Relaxed structures: amorphous Si65Y21Ca14 oxynitride with 32% N

A learned potential made each cell by melting and quenching, and DFT then relaxed it at 0 K.

A cell of the glass, with its volume free (Ca6N20O42Si27Y8), relaxed in r2SCAN+rVV10:
103
Lattice="10.8914 0 0 0 10.8914 0 0 0 10.8914" pbc="T T T"
N 1.116 4.668 0.025
N 0.726 1.31 0.319
Ca 9.432 3.041 0.255
Si 5.815 3.392 0.324
O 5.572 6.471 0.342
O 4.386 4.226 0.679
O 8.748 0.952 0.762
O 9.334 5.225 0.811
O 3.735 9.035 1.27
Si 4.595 5.682 1.444
N 6.84 2.945 1.549
Si 1.717 5.238 1.535
N 3.058 6.386 1.596
O 7.98 9.371 1.571
Si 3.913 10.875 1.593
Si 0.896 0.801 1.94
Si 8.778 10.692 1.927
N 5.436 0.36 2.095
O 2.291 3.771 2.13
N 2.459 0.303 2.347
O 1.465 8.452 2.297
N 10.476 10.539 2.309
Ca 7.757 5.349 2.415
Si 2.986 7.933 2.393
Si 6.552 1.55 2.527
O 0.599 5.761 2.515
O 5.398 5.369 2.793
O 7.996 0.778 3.053
O 0.644 1.99 3.141
Si 0.311 9.21 3.093
O 7.518 7.335 3.461
O 10.187 7.981 3.476
Si 1.833 3.106 3.574
Ca 5.971 9.139 3.567
N 3.753 8.064 3.888
O 6.141 2.127 4.052
O 3.206 2.462 4.121
O 9.035 4.574 4.178
Si 8.709 8.021 4.242
Y 0.028 5.72 4.523
O 0.81 9.907 4.505
Y 4.917 4.035 4.555
Y 2.571 0.412 4.736
O 1.337 4.081 4.725
O 4.753 10.822 4.843
N 8.625 9.567 4.886
Y 9.633 0.833 5.118
O 1.578 7.214 5.344
Si 3.216 7.229 5.259
Si 5.718 1.144 5.359
Si 8.268 4.118 5.515
O 3.694 5.648 5.464
O 6.782 4.785 5.599
O 9.213 7.072 5.551
O 8.458 2.555 5.794
O 6.361 8.517 5.89
O 0.839 1.521 5.988
Y 10.87 8.589 6.09
Si 7.535 9.694 6.236
N 6.915 0.37 6.274
N 4.943 2.391 6.312
O 3.622 7.822 6.818
O 3.084 0.343 6.869
O 9.986 10.588 6.946
O 8.84 4.75 6.985
O 0.476 5.353 6.995
Y 7.426 6.837 6.97
Ca 4.84 9.787 7.167
Y 2.58 4.92 7.26
Si 3.83 1.695 7.392
Si 1.056 1.92 7.544
Ca 7.052 2.28 7.689
Si 10.257 4.529 7.802
N 8.008 9.026 7.753
N 2.583 2.739 8.018
O 10.753 2.991 7.955
N 10.67 8.407 8.235
Si 9.513 9.647 8.229
O 4.898 0.934 8.426
Si 3.63 7.376 8.488
N 4.368 5.846 8.649
O 0.995 0.749 8.663
O 2.032 7.08 8.824
O 6.937 6.718 9.068
O 9.911 5.074 9.269
N 4.203 8.698 9.334
O 8.383 2.082 9.42
Si 0.802 8.024 9.465
Si 5.74 5.817 9.657
N 9.652 10.493 9.715
Si 0.462 0.054 10.033
Si 5.243 0.671 10.008
O 6.395 4.324 9.979
N 6.739 10.858 10.029
Si 8.283 0.623 10.102
N 1.482 9.462 10.208
Ca 7.06 8.601 10.445
Si 3.196 9.468 10.424
O 4.987 2.234 10.459
Y 2.467 2.774 10.62
O 0.042 7.168 10.629
N 3.764 0.155 10.742
Si 10.552 5.592 10.702

A cell of the glass, with its volume free (Ca5N19O40Si25Y9), relaxed in r2SCAN+rVV10:
98
Lattice="10.87 0 0 0 10.87 0 0 0 10.87" pbc="T T T"
O 6.559 4.124 0.036
O 6.217 6.853 0.065
Si 10.179 7.876 0.223
Y 2.98 8.499 0.19
Si 9.941 2.109 0.602
O 1.933 10.211 0.679
O 4.689 10.296 0.752
N 8.267 2.163 0.918
O 0.787 7.45 0.887
N 10.853 3.494 0.961
O 3.833 4.243 1.199
N 8.973 8.396 1.225
Si 3.393 2.635 1.28
O 10.464 0.798 1.381
Ca 8.148 10.634 1.408
O 3.68 6.82 1.536
Y 6.079 5.581 1.765
O 4.508 1.746 2.004
Si 4.772 0.138 2.3
Si 3.264 5.42 2.297
O 2.134 2.59 2.374
Si 0.801 3.642 2.4
N 1.577 5.201 2.428
Si 0.786 6.687 2.371
Y 1.369 0.3 2.511
Si 8.802 7.511 2.649
O 10.12 6.501 2.785
O 6.282 10.849 2.816
N 7.366 6.68 3.09
O 1.698 7.744 3.246
N 3.592 10.347 3.292
Ca 8.703 2.435 3.372
O 8.978 0.222 3.493
N 4.26 5.457 3.612
O 0.018 3.146 3.729
Ca 4.18 7.932 3.816
N 8.737 8.474 4.096
O 0.278 9.696 4.075
Si 9.533 9.912 4.391
Si 7.335 7.592 4.554
Si 1.279 8.504 4.664
O 1.927 0.892 4.845
O 6.081 8.578 4.841
O 7.4 1.961 4.981
Si 3.131 10.649 4.956
Y 6.719 10.838 5.076
Si 4.416 4.823 5.184
O 5.839 4.112 5.327
O 0.356 7.423 5.382
N 2.652 9.013 5.431
Y 0.932 2.824 5.776
N 3.14 3.928 5.894
O 7.497 6.675 5.897
O 9.148 10.358 5.905
N 4.362 0.007 6.096
O 4.745 6.294 6.111
O 0.288 4.883 6.226
Si 0.565 6.384 6.583
Y 6.917 2.961 6.748
Si 6.227 6.406 6.865
N 9.98 1.866 7.132
Si 9.943 0.139 7.225
O 2.179 6.564 7.153
N 6.563 0.626 7.368
Si 3.321 3.297 7.413
Y 3.81 8.68 7.417
Si 4.88 0.686 7.538
N 0.452 10.129 7.554
O 4.67 2.389 7.676
O 6.577 5.081 7.766
O 1.995 2.475 7.91
N 10.608 7.115 7.92
O 5.957 7.594 7.966
O 8.891 10.576 8.412
Si 0.391 8.728 8.455
Si 9.557 2.648 8.594
O 3.356 4.541 8.622
Si 2.576 6.03 8.628
Si 7.528 0.498 8.744
N 10.046 4.242 8.808
N 4.264 10.702 8.924
O 1.977 8.664 8.98
N 7.894 2.263 9.056
Si 10.394 5.827 9.059
O 3.696 6.926 9.341
Ca 1.808 0.322 9.429
Y 5.453 5.479 9.545
O 1.241 5.723 9.544
Ca 7.521 8.218 9.707
O 10.464 1.867 9.842
Y 1.23 3.512 9.893
O 10.434 8.919 9.887
N 6.922 10.433 10.041
Si 5.346 0.139 10.253
O 9.617 6.511 10.324
O 5.676 1.76 10.509
Si 7.126 2.609 10.628
O 2.763 2.178 10.75

A cell of the glass, with its volume free (Ca6N20O42Si27Y8), relaxed in r2SCAN+rVV10:
103
Lattice="11.1162 0 0 0 11.1162 0 0 0 11.1162" pbc="T T T"
N 8.919 10.999 0.011
O 1.39 4.728 0.242
O 7.022 3.214 0.322
N 2.656 2.481 0.432
Si 2.956 4.134 0.363
O 1.961 9.42 0.36
Y 6.698 0.88 0.534
Ca 5.723 5.143 0.476
Si 8.507 9.489 0.563
O 6.853 9.663 0.905
Si 3.411 9.976 0.921
Si 3.624 1.266 0.989
Si 5.908 8.33 1.243
N 0.436 6.951 1.315
O 9.276 4.326 1.42
Ca 9.149 6.637 1.384
Si 7.911 3.501 1.627
O 3.757 4.656 1.788
N 4.427 8.909 1.785
O 2.827 0.094 1.894
O 4.97 1.658 1.859
O 8.274 1.918 2.027
O 6.664 7.084 1.963
N 9.207 8.932 1.998
Ca 0.431 9.637 2.191
Ca 0.251 4.022 2.329
O 6.859 4.157 2.731
Si 1.316 7.014 2.708
N 2.234 8.346 3.265
Si 3.494 5.317 3.359
N 1.809 5.557 3.429
Si 3.924 8.349 3.41
Si 8.633 9.607 3.437
O 9.463 11.059 3.414
Si 8.753 1.388 3.49
O 8.811 6.305 3.681
N 4.434 6.716 3.682
O 0.076 7.541 3.742
Y 5.363 2.562 3.834
O 7.102 9.788 3.792
O 10.03 2.388 3.884
Y 6.613 5.97 4.11
N 7.396 1.477 4.473
N 4.092 4.207 4.524
Si 9.792 7.28 4.456
O 4.504 9.3 4.582
O 9.345 8.824 4.744
Y 1.743 7.115 5.441
Si 10.438 2.279 5.506
O 4.587 1.246 5.608
O 6.839 3.883 5.63
Y 5.945 10.521 5.571
O 0.368 3.477 5.663
Si 7.568 2.447 5.83
O 10.472 6.639 5.846
O 10.793 0.782 5.937
Si 3.607 4.327 6.165
O 9.092 2.691 6.31
N 7.714 6.867 6.29
N 2.204 5.285 6.643
N 2.77 2.853 6.661
O 2.506 11.058 6.713
Si 3.447 1.309 6.798
O 7.765 9.794 6.831
Si 1.365 3.817 6.933
O 2.75 8.288 6.914
O 6.853 1.522 6.987
Si 9.281 6.495 6.961
O 4.776 4.918 7.161
Si 7.726 8.263 7.31
Y 9.951 10.535 7.308
Si 3.094 9.73 7.576
Y 6.851 4.929 7.703
O 9.196 5.086 7.656
N 9.376 7.914 7.984
N 4.689 10.093 7.984
O 0.595 3.524 8.332
O 6.593 7.981 8.446
O 3.767 1.365 8.476
Si 7.319 1.643 8.548
O 8.794 0.882 8.623
Ca 3.43 6.275 8.551
O 7.686 3.205 8.774
O 2.131 9.725 8.933
O 11.025 0.111 9.092
Si 4.751 0.179 9.19
N 6.241 0.891 9.534
Ca 1.546 1.734 9.49
Y 9.786 4.034 9.486
Si 9.857 7.665 9.653
O 7.116 5.819 9.803
Si 6.977 7.426 9.92
Si 9.809 0.721 10.003
N 1.934 7.117 9.989
Si 1.508 8.715 10.032
O 10.966 8.816 10.028
N 10.399 6.132 10.133
O 3.896 4.754 10.327
O 10.358 2.165 10.49
N 8.424 8.126 10.554
O 5.651 7.696 10.834
Si 0.824 6.272 10.937
N 4.159 11.108 10.916

A cell of the glass, with its volume free (Ca5N19O42Si26Y9), relaxed in r2SCAN+rVV10:
101
Lattice="11.0162 0 0 0 11.0162 0 0 0 11.0162" pbc="T T T"
O 5.027 5.702 0.275
O 10.856 5.858 0.307
O 4.127 3.155 0.471
O 9.011 0.563 0.695
Si 7.51 10.847 0.653
Si 10.786 7.44 0.8
Si 10.436 4.318 0.956
O 8.016 9.27 1.032
Si 5.123 4.293 1.205
O 1.089 8.255 1.226
N 6.788 3.919 1.294
O 0.589 0.563 1.414
Y 2.158 2.1 1.384
O 0.802 3.719 1.412
Si 4.83 10.478 1.513
Ca 6.436 7.226 1.612
N 6.314 0.335 1.69
Si 10.089 0.59 2.049
O 9.362 4.714 2.148
N 9.589 7.389 2.094
O 4.882 8.913 2.181
N 3.577 0.178 2.441
Si 8.973 8.966 2.397
O 4.444 4.59 2.656
O 9.498 1.842 2.837
Y 7.388 2.259 2.934
N 10.036 10.12 2.862
Ca 1.478 9.708 2.961
Si 9.357 6.009 3.096
O 2.182 2.619 3.526
O 7.781 8.822 3.497
O 7.856 6.238 3.78
Si 4.61 8.697 3.847
Si 4.364 0.36 3.921
O 5.684 7.406 3.939
O 5.435 1.678 4.021
O 10.451 5.681 4.199
Y 3.007 4.53 4.347
N 3.025 8.4 4.347
Si 7.234 7.66 4.461
O 0.96 0.368 4.69
N 5.132 10.064 4.72
Si 1.838 1.7 4.828
O 7.531 3.138 5.025
O 8.156 0.597 5.237
N 3.403 1.089 5.225
O 1.55 6.281 5.296
Ca 10.082 10.365 5.424
Si 4.81 2.043 5.524
Ca 6.245 5.221 5.467
O 4.027 6.101 5.534
Si 2.879 7.225 5.531
O 4.629 3.605 5.731
Si 10.91 6.263 5.673
O 1.471 3.001 5.821
Si 8.405 2.074 5.909
O 10.013 2.401 5.915
N 10.237 7.777 5.958
N 7.294 7.833 6.068
Y 6.812 10.305 6.524
Si 0.082 3.384 6.647
O 5.542 1.287 6.73
N 10.739 5 6.802
Y 3.235 10.373 6.781
Si 8.829 8.003 6.899
O 2.735 7.979 7.017
O 7.386 4.661 7.371
O 8.031 1.898 7.493
O 1.896 0.763 7.589
N 8.683 9.592 7.551
Y 6.032 3.045 8.054
O 0.271 2.855 8.218
N 8.679 6.917 8.27
N 4.939 10.013 8.369
Si 7.43 5.818 8.486
O 5.814 6.112 8.589
Si 2.386 7.654 8.622
Si 1.185 1.542 8.818
O 4.148 3.814 8.871
O 1.135 6.763 8.861
Y 10.422 5.516 8.992
O 2.341 9.321 9.068
O 10.979 0.622 9.409
O 4.949 1.535 9.516
Y 9.001 1.568 9.46
N 3.79 7.519 9.598
Y 8.241 8.749 9.631
Si 3.988 9.225 9.592
Si 5.509 0.018 9.67
Si 3.761 2.669 9.899
O 7.196 2.856 9.858
Si 5.209 6.691 9.978
N 7.176 10.901 9.999
N 2.252 1.975 10.054
O 7.79 5.382 10.062
O 6.299 7.795 10.479
O 10.174 8.305 10.568
Ca 0.754 9.99 10.652
N 9.489 3.556 10.798
Si 7.797 3.937 10.905
N 4.469 10.238 10.866

A cell of the glass, with its volume free (Ca6N20O42Si27Y8), relaxed in r2SCAN+rVV10:
103
Lattice="11.162 0 0 0 11.162 0 0 0 11.162" pbc="T T T"
O 7.03 1.016 0.035
Si 10.736 11.133 0.028
N 9.12 10.522 0.111
O 8.364 3.858 0.336
N 5.992 5.195 0.83
Y 8.139 8.569 0.813
Ca 2.677 0.122 1.025
Y 6.405 2.961 0.977
Si 8.156 0.418 1.092
N 5.745 8.063 1.156
Si 10.372 1.876 1.38
O 1.842 5.03 1.369
Si 1.195 6.545 1.459
N 0.113 0.391 1.655
N 2.548 2.362 1.725
Si 6.22 6.465 1.819
O 11.071 3.281 1.911
O 7.377 10.447 2.033
N 8.811 1.654 2.126
Si 1.534 3.613 2.081
Ca 9.368 4.959 2.148
O 7.821 6.673 2.237
O 2.326 7.427 2.206
O 11.001 6.448 2.352
O 4.642 0.822 2.502
Si 3.901 2.251 2.682
O 5.005 3.426 2.66
Si 5.157 8.399 2.761
O 3.792 9.291 2.947
N 5.338 6.777 3.238
Si 2.498 8.379 3.524
Si 7.685 10.001 3.629
O 1.722 3.936 3.731
O 6.283 9.069 3.802
O 1.138 9.23 3.791
N 9.118 9.182 3.809
Ca 3.867 5.273 3.949
Y 10.871 10.868 3.865
O 3.441 2.14 4.345
Ca 10.647 7.47 4.289
O 7.246 0.13 4.49
O 9.028 5.308 4.545
Y 5.112 0.474 4.656
Y 7.143 6.873 4.675
N 2.953 7.369 4.744
Si 1.939 2.648 4.781
Ca 8.363 1.951 4.904
N 0.68 1.532 4.995
O 5.799 5.089 5.213
O 6.065 2.333 5.506
O 3.915 10.295 5.751
O 9.563 0.362 5.895
Si 6.23 3.816 6.083
Si 9.227 4.715 6.081
O 10.229 3.392 6.158
O 0.801 7.102 6.334
Si 2.464 7.27 6.288
N 1.845 3.259 6.375
O 7.833 3.9 6.388
Si 0.328 2.349 6.495
O 3.009 5.712 6.746
O 6.822 7.383 6.711
N 9.571 6.028 7.06
Si 3.611 9.874 7.244
Si 9.547 10.846 7.339
O 5.413 4.119 7.481
Si 2.215 4.456 7.468
Si 11.119 6.329 7.52
Ca 5.037 6.546 7.531
N 3.1 8.269 7.518
O 11.088 10.309 7.622
O 8.456 9.729 7.753
N 0.264 1.725 8.141
O 0.849 5.077 8.061
N 2.572 10.994 8.143
O 4.932 10.439 8.233
O 4.667 1.791 8.319
Y 8.162 7.574 8.401
Si 0.922 0.116 8.54
O 9.043 0.834 8.513
Si 4.639 3.348 8.679
O 3.145 3.969 8.712
O 11.139 7.39 8.762
Si 3.964 0.45 8.985
O 9.243 3.411 8.986
Si 10.043 2.025 9.193
Y 7.166 10.804 9.368
N 7.523 5.546 9.5
Y 1.959 8.622 9.648
O 5.08 6.64 9.892
O 5.434 3.794 10.02
N 6.765 8.774 9.985
Si 8.769 4.55 10.08
N 0.814 10.624 10.136
Si 10.709 6.879 10.32
O 10.2 5.333 10.411
Si 6.085 5.376 10.35
O 3.998 0.645 10.532
O 9.372 7.735 10.482
O 3.855 8.894 10.533
Si 5.311 8.209 10.635
N 10.41 1.697 10.801
N 0.951 7.232 11.115

A cell of the glass, with its volume free (Ca6N19O41Si25Y9), relaxed in r2SCAN+rVV10:
100
Lattice="10.8091 0 0 0 10.8091 0 0 0 10.8091" pbc="T T T"
Y 6.89 8.018 0.028
Si 1.54 6.522 0.084
N 5.049 2.059 0.187
O 5.629 6.397 0.308
Ca 3.404 0.056 0.438
N 10.64 2.799 0.387
Si 3.753 3.16 0.39
O 0.977 0.347 0.482
Si 6.669 2.261 0.583
N 0.338 7.656 0.617
O 7.085 3.785 0.963
N 9.4 5.28 1.234
O 2.407 6.164 1.419
O 7.379 1.181 1.54
Si 9.907 6.902 1.52
O 8.613 7.951 1.54
Ca 9.751 1.07 1.774
N 3.326 3.337 1.984
Ca 1.2 4.101 2.142
Si 8.029 4.493 2.073
O 3.03 9.231 2.205
O 6.478 8.979 2.346
O 4.313 0.486 2.821
Y 1.839 7.571 2.816
O 8.671 3.185 2.879
Si 8.016 8.778 2.918
O 7.124 5.377 3.074
O 10.427 7.008 3.102
O 8.84 10.14 3.184
Y 6.386 0.627 3.356
Si 4.128 3.234 3.423
Si 3.113 10.372 3.371
N 1.611 0.186 3.722
O 5.652 2.708 3.65
N 0.233 2.516 3.826
Y 5.744 6.987 3.778
O 4.231 4.859 4.014
Si 9.61 3.227 4.247
N 1.444 5.526 4.163
O 7.836 7.794 4.165
Si 1.506 1.668 4.516
O 9.62 4.853 4.507
Si 10.695 6.06 4.52
N 3.084 2.516 4.737
N 3.423 7.253 4.654
Si 2.972 5.632 4.836
O 3.698 9.766 4.868
Ca 10.492 10.095 5.019
Ca 6.772 4.199 5.226
O 8.685 2.651 5.448
O 6.443 0.162 5.543
N 10.307 7.112 5.737
Si 3.072 8.487 5.742
N 6.036 6.755 5.955
O 1.476 8.827 5.977
O 1.053 1.193 6.139
O 8.651 9.554 6.087
Si 3.602 3.249 6.223
Ca 4.35 0.572 6.265
O 3.179 4.844 6.294
Y 8.213 7.418 6.449
O 5.205 3.054 6.478
Si 7.421 10.362 6.706
Si 0.546 7.696 6.898
O 8.024 4.955 7.142
Si 5.361 7.566 7.227
N 3.802 8.418 7.29
O 1.609 6.632 7.395
Si 1.352 2.05 7.523
O 0.49 3.44 7.456
N 2.977 2.491 7.6
Y 9.149 2.902 7.596
N 6.415 9.046 7.577
N 7.969 0.707 7.827
O 10.554 8.509 8.033
O 4.9 0.448 8.413
Y 2.092 4.859 8.443
O 4.98 6.628 8.57
Y 5.239 2.635 8.747
Si 7.917 5.277 8.766
Si 5.65 9.919 8.828
O 0.692 1.303 8.851
Si 3.257 8.415 8.968
O 7.848 6.873 9.119
O 6.417 4.625 9.175
O 2.308 9.651 9.342
N 9.104 4.302 9.363
Si 7.988 0.488 9.49
Si 5.178 5.546 9.825
O 2.634 7.117 9.775
O 4.69 8.941 9.773
O 7.399 1.978 9.907
N 3.96 4.379 9.946
Y 0.194 9.502 9.907
O 6.798 10.196 9.985
N 0.838 5.141 10.287
O 9.25 10.776 10.323
Si 0.932 1.765 10.487
O 2.504 2.261 10.474
Si 10.167 4.353 10.633
